Relaxed point defects in CaAl2As2O7 (R-3c)

Each is one defect in a periodic cell, named by the atoms that it adds and removes. Nearby atoms may have rearranged, and its site needn't be the most stable one. Unless it was free, the lattice is the bulk crystal's, which may come from another functional.

O in place of one Ca atom (Al16As16Ca7O57, charge -4), loosely relaxed in r2SCAN:
96
Lattice="-10.2714 0 0 -5.1357 -8.8953 0 -5.1357 -2.9651 15.0256" pbc="T T T"
Ca -10.147 -8.894 0.108
Ca -12.762 -4.407 0.051
O -8.744 -6.457 1.129
O -5.979 -7.24 1.155
Al -7.598 -7.934 1.472
O -11.205 -7.23 1.514
O -13.836 -6.084 1.473
O -10.739 -4.601 1.47
O -5.875 -4.594 1.454
O -8.628 -2.765 1.497
O -6.151 -1.773 1.458
O -13.348 -8.983 1.57
O -3.496 -2.997 1.652
O -11.414 -1.782 1.888
Al -12.857 -7.401 2.117
Al -5.191 -3.11 2.095
O -8.652 -9.284 2.248
As -5.243 -6.122 2.233
Al -10.241 -3.039 2.165
As -10.054 -6.095 2.251
As -7.67 -1.52 2.376
As -2.666 -1.821 2.768
O -7.437 -7.368 3.378
O -12.835 -7.347 3.847
O -5.234 -3.051 3.819
O -10.077 -3.223 3.874
As -15.313 -8.973 5.123
As -10.305 -8.855 5.104
Al -7.598 -7.425 5.051
As -12.848 -4.492 5.246
As -7.663 -4.398 5.169
Al -12.826 -7.415 5.533
Al -10.257 -3.042 5.533
Al -5.119 -2.954 5.493
O -8.665 -8.681 5.807
O -6.018 -7.69 5.907
O -8.214 -5.941 5.897
O -13.814 -8.781 6.122
O -11.148 -7.615 6.122
O -3.487 -3.217 6.137
O -10.865 -1.465 6.074
O -5.666 -1.385 6.125
O -13.494 -5.89 6.177
O -11.317 -4.313 6.179
O -6.171 -4.207 6.196
O -8.649 -3.318 6.248
Ca -7.732 -10.284 7.429
Ca -10.085 -5.908 7.507
Ca -5.247 -5.945 7.526
Ca -7.621 -1.592 7.611
O -16.983 -8.568 8.761
O -9.202 -7.668 8.842
O -14.303 -7.55 8.826
O -9.685 -10.483 8.931
O -11.877 -8.651 8.901
O -12.116 -5.961 8.873
O -11.781 -3.084 8.884
O -14.747 -10.388 8.959
O -14.456 -4.254 8.951
O -7.152 -5.947 9.056
O -9.312 -4.155 9.106
O -6.673 -3.201 9.236
Al -15.373 -8.809 9.48
Al -12.772 -4.432 9.527
Al -10.249 -8.917 9.564
As -7.69 -7.472 9.837
As -12.783 -7.37 9.783
As -10.3 -2.886 9.898
Al -7.733 -4.479 9.953
As -5.041 -3.008 9.961
O -15.584 -8.568 11.131
O -10.187 -8.833 11.242
O -12.684 -4.395 11.213
O -7.878 -4.713 11.61
As -12.827 -9.95 12.259
O -6.919 -2.565 12.509
As -17.897 -10.347 12.705
As -10.128 -5.84 12.721
Al -15.429 -8.724 12.837
As -15.514 -5.697 12.807
Al -12.741 -4.415 12.95
Al -10.195 -8.85 12.979
O -14.358 -10.059 13.181
O -11.906 -8.898 13.419
O -9.121 -10.098 13.542
O -11.76 -5.763 13.548
O -14.356 -4.63 13.535
Al -7.668 -3.957 13.45
O -16.983 -9.063 13.584
O -9.523 -7.309 13.586
O -14.856 -7.232 13.569
O -12.094 -2.874 13.567
O -9.375 -4.633 13.743
O -6.61 -5.422 13.901
O -12.999 -11.815 14.934
Ca -12.87 -7.421 14.967

O in place of one Ca atom (Al16As16Ca7O57, charge +1, atomic moments summing to 2.4 μB), loosely relaxed in r2SCAN:
96
Lattice="-10.2714 0 0 -5.1357 -8.8953 0 -5.1357 -2.9651 15.0256" pbc="T T T"
Ca -2.619 -4.457 0.02
Ca -7.704 -4.404 0.007
Ca -5.187 -0.031 0.014
O -5.536 -7.991 0.529
O -8.44 -9.014 1.449
O -6.116 -7.231 1.437
O -11.207 -7.144 1.415
O -8.725 -6.125 1.394
O -10.868 -4.494 1.363
O -3.553 -2.786 1.409
O -8.655 -2.717 1.376
O -6.179 -1.713 1.447
O -13.358 -8.967 1.459
O -13.866 -6.073 1.533
O -5.765 -4.569 1.465
O -11.42 -1.727 1.455
Al -10.305 -2.934 2.032
Al -7.847 -7.497 2.062
Al -12.821 -7.431 2.093
Al -5.163 -2.996 2.074
As -10.277 -5.892 2.296
As -2.63 -1.551 2.347
As -7.737 -1.504 2.303
As -5.048 -5.829 2.474
O -7.6 -7.4 3.724
O -10.216 -3.014 3.728
O -12.838 -7.376 3.785
O -5.121 -3.152 3.759
As -15.366 -8.922 5.17
As -10.247 -8.909 5.154
As -12.813 -4.484 5.189
As -7.682 -4.465 5.183
Al -7.658 -7.433 5.431
Al -10.247 -2.991 5.426
Al -12.81 -7.433 5.485
Al -5.109 -3.013 5.459
O -8.691 -8.747 6.023
O -5.721 -1.452 6.027
O -13.831 -8.753 6.084
O -11.158 -7.682 6.082
O -6.02 -7.672 6.065
O -13.417 -5.892 6.123
O -8.296 -5.904 6.059
O -11.272 -4.288 6.074
O -6.156 -4.284 6.117
O -8.618 -3.237 6.087
O -3.465 -3.229 6.08
O -10.863 -1.449 6.052
Ca -15.39 -5.947 7.506
Ca -10.233 -5.938 7.501
Ca -12.814 -1.503 7.48
Ca -7.665 -1.526 7.491
O -9.641 -10.451 8.924
O -14.752 -10.45 8.921
O -17.029 -8.677 8.9
O -11.908 -8.665 8.901
O -14.363 -7.585 8.937
O -9.226 -7.617 8.924
O -12.188 -6 8.945
O -7.074 -6.018 8.919
O -14.457 -4.221 8.925
O -11.773 -3.154 8.929
O -9.311 -4.228 8.954
O -6.653 -3.16 8.967
Al -15.385 -8.909 9.522
Al -10.27 -8.912 9.539
Al -12.811 -4.454 9.549
Al -7.669 -4.481 9.572
As -12.814 -7.427 9.823
As -7.682 -7.444 9.815
As -10.236 -2.971 9.829
As -5.098 -2.979 9.84
O -15.42 -8.904 11.23
O -10.335 -8.91 11.241
O -7.626 -4.546 11.272
O -12.842 -4.422 11.251
As -18.001 -10.336 12.743
As -12.873 -10.335 12.732
As -10.289 -5.902 12.677
As -15.434 -5.901 12.83
Al -15.429 -8.901 12.916
Al -10.299 -8.866 12.934
Al -12.839 -4.415 12.943
Al -7.717 -4.422 12.961
O -7.15 -2.857 13.517
O -14.416 -10.172 13.605
O -9.22 -10.094 13.574
O -17.047 -9.092 13.584
O -11.945 -9.087 13.598
O -14.8 -7.366 13.561
O -9.692 -7.328 13.585
O -6.71 -5.757 13.625
O -11.815 -5.703 13.605
O -14.461 -4.716 13.587
O -9.358 -4.664 13.578
O -12.216 -2.868 13.565

O in place of one Ca atom (Al16As16Ca7O57, charge -1, atomic moments summing to 0.8 μB), loosely relaxed in r2SCAN:
96
Lattice="-10.2714 0 0 -5.1357 -8.8953 0 -5.1357 -2.9651 15.0256" pbc="T T T"
Ca -2.56 -4.396 0.018
Ca -7.722 -4.306 0.031
Ca -5.147 -0.018 0.028
O -8.33 -8.922 1.406
O -11.181 -7.112 1.411
O -8.703 -6.068 1.421
O -13.835 -6.033 1.448
O -10.821 -4.452 1.396
O -5.732 -4.446 1.423
O -13.331 -8.946 1.464
O -6.062 -7.077 1.465
O -3.496 -2.715 1.472
O -11.337 -1.693 1.458
O -6.106 -1.621 1.531
O -8.56 -2.72 1.57
Al -12.832 -7.381 2.031
Al -7.683 -7.39 2.034
Al -10.247 -2.905 2.079
Al -5.116 -2.943 2.121
As -10.244 -5.879 2.308
As -5.127 -5.887 2.294
As -2.552 -1.44 2.312
As -7.665 -1.408 2.407
O -7.747 -7.426 3.745
O -12.836 -7.34 3.744
O -10.304 -2.98 3.786
O -5.127 -3.023 3.819
As -15.434 -8.922 5.173
As -10.285 -8.942 5.189
As -12.844 -4.468 5.212
As -7.718 -4.469 5.198
Al -12.851 -7.431 5.43
Al -7.728 -7.43 5.437
Al -10.284 -2.981 5.475
Al -5.145 -3.008 5.509
O -13.883 -8.733 6.063
O -8.746 -8.737 6.089
O -11.219 -7.699 6.086
O -6.08 -7.663 6.071
O -13.438 -5.9 6.12
O -8.353 -5.894 6.087
O -11.307 -4.283 6.123
O -6.189 -4.297 6.138
O -8.633 -3.213 6.094
O -3.507 -3.247 6.147
O -5.746 -1.458 6.13
O -10.902 -1.437 6.108
Ca -15.394 -5.968 7.514
Ca -10.313 -5.987 7.515
Ca -7.706 -1.504 7.519
Ca -2.593 -1.515 7.534
O -9.362 -4.23 8.847
O -14.802 -10.475 8.909
O -17.053 -8.707 8.919
O -14.384 -7.625 8.939
O -7.094 -6.048 8.878
O -9.688 -10.472 8.984
O -11.921 -8.671 8.951
O -9.249 -7.639 8.951
O -12.233 -6.008 9.011
O -14.487 -4.249 8.971
O -11.834 -3.172 8.988
O -6.704 -3.183 9.017
Al -15.414 -8.939 9.548
Al -7.745 -4.529 9.528
Al -10.287 -8.921 9.614
Al -12.855 -4.469 9.654
As -7.694 -7.451 9.831
As -10.253 -3.012 9.822
As -12.857 -7.449 9.875
As -5.142 -3.014 9.895
O -15.389 -8.955 11.242
O -7.922 -4.733 11.2
O -10.33 -8.866 11.302
O -12.884 -4.448 11.351
O -6.157 -3.24 12.596
As -18.026 -10.316 12.732
As -12.896 -10.214 12.699
As -10.193 -5.839 12.72
As -15.322 -5.87 12.831
Al -15.447 -8.892 12.941
Al -7.568 -4.439 12.857
Al -10.279 -8.844 13.012
Al -12.8 -4.391 13.062
O -14.41 -10.157 13.628
O -9.202 -10.058 13.646
O -17.064 -9.053 13.575
O -11.966 -8.998 13.59
O -14.766 -7.396 13.552
O -9.622 -7.292 13.593
O -6.644 -5.782 13.609
O -9.209 -4.63 13.595
O -12.179 -2.825 13.595
O -11.681 -5.619 13.689
O -7.162 -2.79 13.665
O -14.297 -4.889 13.811

O in place of one Ca atom (Al16As16Ca7O57, charge -3, atomic moments summing to 0.8 μB), loosely relaxed in r2SCAN:
96
Lattice="-10.2714 0 0 -5.1357 -8.8953 0 -5.1357 -2.9651 15.0256" pbc="T T T"
Ca -7.693 -4.504 0.027
Ca -5.079 -0.061 0.013
O -10.86 -4.525 1.431
O -11.355 -1.761 1.437
O -8.335 -8.979 1.511
O -11.189 -7.19 1.462
O -6.074 -7.077 1.515
O -13.842 -6.061 1.49
O -8.73 -6.149 1.459
O -5.765 -4.468 1.533
O -8.561 -2.773 1.488
O -3.493 -2.767 1.538
O -6.111 -1.635 1.534
O -13.389 -8.98 1.572
Al -10.24 -2.958 2.015
Al -12.848 -7.408 2.08
Al -7.674 -7.44 2.082
Al -5.126 -2.952 2.153
As -10.269 -5.941 2.341
As -5.124 -5.914 2.391
As -7.68 -1.494 2.406
As -2.522 -1.509 2.378
O -10.254 -2.982 3.734
O -7.727 -7.415 3.798
O -12.791 -7.312 3.8
O -5.115 -2.931 3.858
As -15.371 -8.832 5.174
As -10.257 -8.838 5.248
As -12.84 -4.385 5.233
As -7.662 -4.424 5.192
Al -10.248 -2.93 5.416
Al -7.692 -7.387 5.485
Al -12.802 -7.339 5.489
Al -5.125 -2.906 5.543
O -8.606 -3.164 6.049
O -13.84 -8.653 6.096
O -11.164 -7.571 6.145
O -6.038 -7.611 6.101
O -13.439 -5.811 6.145
O -8.291 -5.835 6.113
O -11.279 -4.206 6.108
O -6.148 -4.229 6.14
O -10.842 -1.38 6.055
O -5.755 -1.362 6.148
O -8.711 -8.679 6.152
O -3.479 -3.146 6.169
Ca -12.873 -10.357 7.551
Ca -17.903 -10.337 7.592
Ca -5.143 -5.885 7.586
Ca -10.187 -5.792 7.618
O -14.825 -10.327 8.918
O -9.569 -10.344 8.915
O -17.048 -8.555 8.946
O -11.898 -8.611 8.938
O -9.165 -4.018 8.889
O -6.641 -3.028 8.862
O -14.362 -7.526 8.974
O -9.257 -7.496 9.006
O -12.185 -5.941 8.995
O -7.071 -5.912 8.992
O -14.425 -4.179 8.985
O -11.736 -3.154 8.954
Al -10.251 -8.863 9.598
Al -15.422 -8.811 9.609
Al -12.79 -4.4 9.662
Al -7.541 -4.363 9.818
As -10.169 -2.911 9.843
As -12.807 -7.381 9.877
As -7.706 -7.314 9.905
As -5.16 -2.979 9.85
O -6.039 -4.035 10.965
O -15.43 -8.856 11.294
O -10.337 -8.89 11.288
O -8.381 -4.808 11.27
O -12.777 -4.412 11.35
As -17.966 -10.4 12.724
As -12.951 -10.441 12.655
As -15.349 -5.988 12.666
As -10.345 -6.012 12.804
Al -7.779 -4.568 12.871
Al -10.329 -9.009 13.002
Al -15.45 -8.886 13.005
Al -12.876 -4.436 13.072
O -6.703 -5.853 13.443
O -9.213 -10.223 13.545
O -7.344 -2.994 13.473
O -14.479 -10.234 13.585
O -11.998 -9.217 13.572
O -17.085 -9.102 13.626
O -14.499 -4.779 13.582
O -9.768 -7.468 13.694
O -14.782 -7.408 13.673
O -11.867 -5.749 13.737
O -9.348 -4.872 13.749
O -12.178 -2.909 13.653
Ca -7.734 -7.362 15.016

O in place of one Al atom (Al15As16Ca8O57, charge +1), loosely relaxed in r2SCAN:
96
Lattice="-10.2714 0 0 -5.1357 -8.8953 0 -5.1357 -2.9651 15.0256" pbc="T T T"
Ca -7.542 -4.378 0.01
Ca -15.281 -8.68 0.061
O -10.726 -4.406 1.318
O -5.582 -4.414 1.346
O -13.323 -8.875 1.447
O -8.152 -8.881 1.363
O -11.123 -7.05 1.411
O -8.63 -6.069 1.37
O -3.308 -2.673 1.369
O -11.123 -1.537 1.401
O -6.003 -1.538 1.355
O -5.955 -7.065 1.52
O -13.756 -6.04 1.473
O -8.443 -2.675 1.466
Al -10.125 -2.874 1.995
Al -4.975 -2.857 1.952
Al -12.732 -7.339 2.115
Al -7.615 -7.346 2.07
As -10.161 -5.806 2.277
As -7.515 -1.401 2.319
As -2.408 -1.41 2.276
As -5.021 -5.785 2.355
O -10.252 -2.971 3.691
O -5.077 -2.896 3.653
O -12.748 -7.36 3.819
O -7.771 -7.401 3.759
As -15.509 -9.006 5.147
As -7.854 -4.559 5.112
As -10.363 -8.949 5.214
As -12.973 -4.617 5.163
Al -5.219 -3.04 5.329
Al -7.77 -7.527 5.447
Al -10.377 -3.054 5.372
Al -12.907 -7.522 5.507
O -6.277 -4.335 5.92
O -13.922 -8.893 5.985
O -11.395 -4.372 5.995
O -10.998 -1.54 6.047
O -5.831 -1.531 6.043
O -8.794 -8.84 6.079
O -6.135 -7.762 6.077
O -8.376 -5.979 6.096
O -8.769 -3.351 6.089
O -3.638 -3.376 6.067
O -13.512 -5.993 6.181
O -11.297 -7.79 6.251
Ca -10.287 -5.925 7.444
Ca -2.723 -1.767 7.444
Ca -7.763 -1.628 7.389
Ca -5.368 -5.958 7.45
O -14.61 -7.651 8.554
O -9.891 -10.531 8.905
O -15.536 -10.438 8.934
O -17.37 -8.948 8.918
O -9.427 -7.695 8.916
O -7.354 -6.099 8.946
O -12.05 -3.65 8.931
O -6.851 -3.267 8.886
O -9.504 -4.175 8.998
O -14.724 -4.394 9.104
O -12.233 -8.937 9.178
Al -10.47 -8.985 9.598
Al -7.865 -4.515 9.617
O -16.224 -9.473 9.75
As -13.458 -7.825 9.714
O -12.573 -6.366 9.828
As -7.924 -7.507 9.871
Al -13.162 -4.693 9.875
As -10.662 -3.178 9.913
As -5.359 -3.032 9.865
O -14.091 -8.395 11.18
O -10.178 -8.884 11.26
O -7.728 -4.491 11.304
O -13 -4.135 11.46
As -17.756 -10.274 12.548
As -12.531 -10.336 12.62
Al -14.966 -8.674 12.73
As -10.193 -5.742 12.693
As -15.255 -5.721 12.815
Al -10.068 -8.756 12.95
Al -7.605 -4.388 13.009
O -16.68 -8.927 13.082
Al -12.749 -4.252 13.143
O -14.151 -10.095 13.371
O -9.518 -7.177 13.519
O -8.891 -9.908 13.609
O -11.675 -9.105 13.621
O -14.59 -7.187 13.601
O -11.72 -5.614 13.617
O -9.257 -4.54 13.63
O -6.898 -2.867 13.576
O -12.006 -2.704 13.603
O -6.56 -5.67 13.654
O -14.369 -4.531 13.819
Ca -17.815 -7.429 14.95
Ca -15.219 -11.654 14.999

O in place of one Al atom (Al15As16Ca8O57, charge -1), loosely relaxed in r2SCAN:
96
Lattice="-10.2714 0 0 -5.1357 -8.8953 0 -5.1357 -2.9651 15.0256" pbc="T T T"
Ca -5.198 -8.875 0.028
O -11.231 -7.128 1.322
O -10.878 -4.482 1.349
O -13.495 -8.922 1.441
O -8.313 -8.935 1.422
O -6.088 -7.134 1.439
O -13.894 -6.066 1.423
O -8.748 -6.112 1.396
O -5.78 -4.471 1.431
O -8.631 -2.688 1.396
O -3.515 -2.695 1.402
O -6.167 -1.609 1.448
O -11.31 -1.648 1.452
Al -12.85 -7.374 2.022
Al -10.268 -2.961 2.036
Al -7.724 -7.393 2.08
Al -5.151 -2.932 2.065
As -10.306 -5.914 2.274
As -5.155 -5.889 2.341
As -7.724 -1.45 2.333
As -2.589 -1.471 2.338
O -12.731 -7.327 3.706
O -10.223 -3.054 3.721
O -7.751 -7.417 3.772
O -5.097 -2.962 3.758
As -15.436 -8.885 5.056
As -10.246 -8.915 5.22
As -7.655 -4.477 5.17
As -12.784 -4.427 5.173
Al -12.819 -7.404 5.41
Al -10.207 -2.981 5.429
Al -7.708 -7.424 5.479
Al -5.096 -2.979 5.468
O -13.851 -8.767 5.851
O -10.906 -1.43 5.913
O -13.417 -5.857 6.033
O -8.557 -3.199 6.022
O -8.714 -8.725 6.141
O -11.204 -7.681 6.098
O -6.057 -7.686 6.057
O -8.287 -5.875 6.109
O -11.249 -4.263 6.087
O -6.108 -4.309 6.051
O -3.444 -3.191 6.085
O -5.725 -1.447 6.087
Ca -12.874 -10.248 7.507
Ca -15.359 -6 7.537
Ca -10.274 -5.956 7.59
Ca -12.659 -1.553 7.56
O -14.131 -7.558 8.479
O -9.639 -1.759 8.529
O -6.597 -3.187 8.887
O -9.538 -10.48 8.958
O -11.795 -8.732 8.954
O -9.144 -7.626 9.014
O -7.026 -6.044 9.024
O -9.314 -4.367 8.992
O -14.403 -4.283 8.974
O -11.8 -3.199 8.978
O -12.046 -6.025 9.106
O -17.024 -8.727 9.335
Al -7.657 -4.445 9.546
Al -10.191 -8.949 9.601
As -12.955 -7.526 9.695
Al -12.756 -4.514 9.651
As -10.159 -2.864 9.698
As -5.069 -3.017 9.819
As -7.736 -7.3 10.046
O -16.508 -9.426 10.522
O -15.453 -8.614 11.12
O -10.148 -8.947 11.311
O -7.599 -4.431 11.258
O -12.863 -4.423 11.354
As -12.857 -10.347 12.624
As -18.087 -10.425 12.719
As -10.323 -5.919 12.694
As -15.438 -5.847 12.671
Al -15.475 -8.831 12.901
Al -7.726 -4.415 12.941
Al -10.292 -8.877 12.994
Al -12.861 -4.425 13.038
O -14.449 -10.153 13.455
O -17.116 -9.092 13.471
O -14.81 -7.32 13.514
O -11.965 -9.095 13.557
O -9.698 -7.326 13.624
O -6.698 -5.706 13.613
O -14.514 -4.658 13.65
O -9.374 -4.656 13.552
O -7.166 -2.856 13.598
O -9.294 -10.163 13.709
O -11.824 -5.722 13.661
O -12.263 -2.882 13.689
Ca -15.393 -11.833 14.997
Ca -12.872 -7.4 15.014
Ca -7.733 -7.389 15.001

O in place of one Al atom (Al15As16Ca8O57, charge -3), loosely relaxed in r2SCAN:
96
Lattice="-10.2714 0 0 -5.1357 -8.8953 0 -5.1357 -2.9651 15.0256" pbc="T T T"
Ca -10.248 -8.846 0.027
Ca -7.871 -4.51 0.05
Ca -12.776 -4.436 0.038
Ca -0.105 -0.03 0.095
O -11.225 -7.134 1.405
O -13.952 -6.084 1.373
O -5.852 -4.501 1.417
O -3.531 -2.738 1.411
O -6.187 -1.624 1.419
O -8.308 -8.983 1.534
O -13.498 -8.929 1.454
O -8.649 -2.706 1.522
O -6.13 -7.186 1.584
O -8.746 -6.157 1.61
O -10.861 -4.498 1.588
O -11.31 -1.718 1.612
Al -12.884 -7.357 1.999
Al -5.189 -2.965 2.021
Al -7.744 -7.465 2.305
Al -10.24 -2.981 2.299
As -5.176 -5.879 2.36
As -2.631 -1.547 2.432
As -7.704 -1.438 2.371
As -10.32 -5.975 2.458
O -12.798 -7.186 3.675
O -5.151 -2.97 3.714
O -7.844 -7.592 3.985
O -10.087 -3.047 3.975
As -15.364 -8.792 4.715
As -10.274 -8.928 5.156
As -7.666 -4.557 5.216
As -12.708 -4.356 5.206
Al -12.837 -7.368 5.374
Al -5.143 -2.992 5.428
O -11.109 -1.193 5.544
O -13.809 -8.825 5.646
O -5.766 -7.393 5.56
Al -10.143 -2.754 5.745
Al -7.575 -7.558 5.773
O -6.064 -4.365 6.027
O -3.48 -3.153 6.027
O -5.815 -1.463 6.018
O -8.823 -8.824 6.136
O -11.231 -7.686 6.056
O -13.329 -5.806 6.056
O -8.434 -3.223 6.088
O -8.249 -5.934 6.213
O -11.276 -4.091 6.233
Ca -12.877 -10.091 7.431
Ca -15.35 -6.065 7.43
Ca -12.636 -1.534 7.409
O -6.98 -8.098 7.648
Ca -10.298 -5.961 7.555
O -10.019 -2.007 7.616
O -14.035 -7.718 8.291
O -9.322 -4.301 8.903
O -9.518 -10.39 9.015
O -11.767 -8.697 9.016
O -9.206 -7.477 9.03
O -6.927 -5.879 8.986
O -14.413 -4.204 8.989
O -6.651 -3.072 8.978
O -12.113 -5.973 9.054
O -11.82 -3.12 9.07
As -10.097 -2.683 9.237
As -7.401 -7.578 9.263
As -12.988 -7.504 9.63
Al -7.688 -4.414 9.585
Al -10.146 -8.84 9.672
Al -12.77 -4.465 9.685
As -5.079 -2.934 9.846
O -14.966 -8.763 11.174
O -16.122 -9.811 11.332
O -7.732 -4.401 11.299
O -10.186 -8.875 11.382
O -12.873 -4.465 11.392
As -12.893 -10.342 12.734
As -15.465 -5.936 12.747
As -18.037 -10.411 12.768
Al -15.526 -8.976 12.844
As -10.329 -5.967 12.769
Al -7.771 -4.415 12.984
Al -10.278 -8.908 13.072
Al -12.873 -4.464 13.08
O -14.97 -7.406 13.63
O -6.742 -5.702 13.647
O -9.414 -4.668 13.622
O -9.324 -10.248 13.731
O -14.412 -10.139 13.661
O -17.143 -9.124 13.668
O -11.951 -9.108 13.656
O -9.665 -7.352 13.703
O -11.864 -5.8 13.697
O -14.517 -4.739 13.714
O -12.25 -2.926 13.719
O -7.18 -2.889 13.681

O in place of one Al atom (Al15As16Ca8O57, charge -5), loosely relaxed in r2SCAN:
96
Lattice="-10.2714 0 0 -5.1357 -8.8953 0 -5.1357 -2.9651 15.0256" pbc="T T T"
Ca -0.17 -0.051 0.041
Ca -7.724 -4.561 0.09
Ca -5.042 -0.128 0.08
O -13.946 -6.179 1.292
O -13.467 -9.011 1.437
O -11.203 -7.186 1.364
O -3.505 -2.766 1.437
O -5.776 -4.536 1.455
O -6.179 -1.714 1.479
O -8.303 -9.017 1.636
O -6.141 -7.191 1.592
O -8.637 -2.793 1.57
O -11.282 -1.762 1.639
O -8.732 -6.153 1.685
O -10.928 -4.553 1.694
Al -12.863 -7.429 1.946
Al -5.14 -3.009 2.097
Al -7.736 -7.481 2.367
As -5.114 -5.947 2.367
Al -10.238 -3.037 2.352
As -7.715 -1.504 2.405
As -10.337 -6.045 2.493
As -2.585 -1.593 2.485
O -12.819 -7.18 3.612
O -5.057 -3.009 3.775
O -7.789 -7.603 4.045
O -10.075 -3.012 4.028
As -15.322 -8.769 4.726
As -10.184 -8.856 5.132
Al -12.816 -7.322 5.323
As -7.624 -4.464 5.261
As -12.668 -4.303 5.255
O -5.687 -7.318 5.497
Al -5.088 -2.948 5.5
O -11.067 -1.138 5.589
O -13.762 -8.776 5.656
Al -10.132 -2.709 5.829
O -11.182 -7.588 5.919
Al -7.494 -7.48 5.864
O -5.798 -1.385 5.933
O -13.319 -5.783 6.033
O -6.034 -4.3 6.093
O -8.406 -3.136 6.127
O -3.425 -3.097 6.085
O -8.818 -8.699 6.221
O -8.26 -5.859 6.164
O -11.226 -4.093 6.263
Ca -12.764 -10.012 7.533
Ca -17.813 -10.266 7.57
O -6.849 -7.901 7.614
Ca -15.336 -6.144 7.553
Ca -10.255 -6.043 7.639
O -10.024 -1.973 7.682
O -13.885 -7.884 8.427
O -9.902 -10.534 8.667
O -11.377 -8.425 8.788
O -6.876 -5.662 8.842
O -12.187 -5.876 8.972
O -14.563 -4.254 8.994
O -9.46 -4.268 8.983
O -11.936 -3.127 9.015
O -6.94 -2.944 9.109
O -9.06 -7.193 9.204
As -10.236 -2.684 9.27
As -7.271 -7.546 9.354
O -7.929 -9.307 9.555
Al -9.72 -8.887 9.552
As -12.676 -7.515 9.611
Al -12.914 -4.431 9.646
Al -7.793 -4.443 9.604
As -5.256 -2.896 9.764
O -10.221 -9.027 11.232
O -7.833 -4.538 11.33
O -12.914 -4.455 11.371
O -14.346 -9.032 11.836
As -13.124 -10.236 12.574
As -18.033 -10.477 12.67
As -10.313 -6.002 12.724
Al -10.344 -8.988 12.903
As -15.434 -6.035 12.868
Al -7.726 -4.428 13.011
Al -12.874 -4.497 13.056
Al -15.338 -8.959 13.242
O -17.08 -9.142 13.47
O -12.02 -9.072 13.502
O -9.281 -10.254 13.618
O -9.697 -7.448 13.603
O -6.743 -5.806 13.649
O -11.854 -5.817 13.68
O -14.506 -4.758 13.735
O -9.381 -4.787 13.659
O -12.235 -2.948 13.68
O -7.086 -3.037 13.79
O -14.398 -10.287 13.942
O -14.975 -7.385 13.988
Ca -17.972 -7.441 15.014

O in place of one Al atom (Al15As16Ca8O57, charge +2, atomic moments summing to 0.8 μB), loosely relaxed in r2SCAN:
96
Lattice="-10.2714 0 0 -5.1357 -8.8953 0 -5.1357 -2.9651 15.0256" pbc="T T T"
Ca -7.542 -4.406 0.01
Ca -5.019 -8.665 0.055
O -10.716 -4.406 1.334
O -5.574 -4.412 1.334
O -5.993 -1.536 1.326
O -13.317 -8.879 1.429
O -8.13 -8.879 1.369
O -11.124 -7.047 1.406
O -8.632 -6.081 1.377
O -3.296 -2.67 1.369
O -11.105 -1.545 1.39
O -5.951 -7.062 1.533
O -13.758 -6.046 1.45
O -8.428 -2.684 1.48
Al -4.971 -2.858 1.941
Al -10.111 -2.878 2.011
Al -12.733 -7.337 2.105
Al -7.606 -7.338 2.093
As -2.385 -1.412 2.249
As -10.16 -5.815 2.287
As -5.011 -5.777 2.35
As -7.496 -1.396 2.288
O -5.081 -2.872 3.639
O -10.267 -2.923 3.706
O -12.765 -7.374 3.806
O -7.773 -7.414 3.774
As -7.867 -4.565 5.111
As -15.541 -9.021 5.188
As -10.378 -8.957 5.214
As -12.977 -4.623 5.155
Al -5.226 -3.046 5.317
Al -10.382 -3.058 5.39
Al -12.921 -7.527 5.496
Al -7.793 -7.527 5.464
O -6.283 -4.343 5.901
O -13.939 -8.901 5.972
O -11.402 -4.38 5.989
O -5.837 -1.541 6.035
O -8.812 -8.846 6.081
O -6.156 -7.77 6.099
O -8.392 -5.977 6.103
O -8.77 -3.351 6.091
O -3.644 -3.382 6.051
O -11.01 -1.552 6.083
O -11.317 -7.803 6.245
O -13.525 -5.998 6.166
Ca -10.313 -5.93 7.447
Ca -7.752 -1.631 7.388
Ca -5.366 -5.945 7.452
Ca -2.752 -1.773 7.452
O -14.607 -7.643 8.549
O -9.89 -10.532 8.898
O -17.366 -8.94 8.915
O -9.43 -7.68 8.913
O -7.359 -6.086 8.95
O -12.062 -3.638 8.948
O -6.855 -3.26 8.89
O -15.553 -10.416 8.978
O -9.515 -4.16 8.999
O -14.732 -4.393 9.113
O -12.22 -8.928 9.17
Al -10.463 -8.982 9.584
Al -7.874 -4.502 9.617
As -13.443 -7.815 9.697
O -16.245 -9.443 9.758
O -12.562 -6.353 9.822
As -7.935 -7.485 9.871
Al -13.173 -4.688 9.883
As -10.67 -3.186 9.925
As -5.363 -3.027 9.862
O -10.153 -8.901 11.247
O -14.06 -8.383 11.173
O -7.753 -4.488 11.308
O -13.01 -4.122 11.475
As -17.724 -10.296 12.567
As -12.513 -10.339 12.616
Al -14.941 -8.67 12.701
As -10.189 -5.74 12.709
As -15.258 -5.721 12.826
Al -10.052 -8.753 12.933
O -16.661 -8.944 13.048
Al -7.611 -4.391 13.009
Al -12.754 -4.267 13.158
O -14.135 -10.092 13.355
O -9.5 -7.18 13.51
O -8.869 -9.913 13.584
O -11.65 -9.118 13.618
O -14.603 -7.194 13.605
O -11.722 -5.628 13.623
O -6.902 -2.87 13.58
O -11.997 -2.718 13.619
O -6.563 -5.67 13.658
O -9.258 -4.543 13.651
O -14.37 -4.538 13.839
Ca -15.192 -11.626 14.996
Ca -17.795 -7.438 14.952
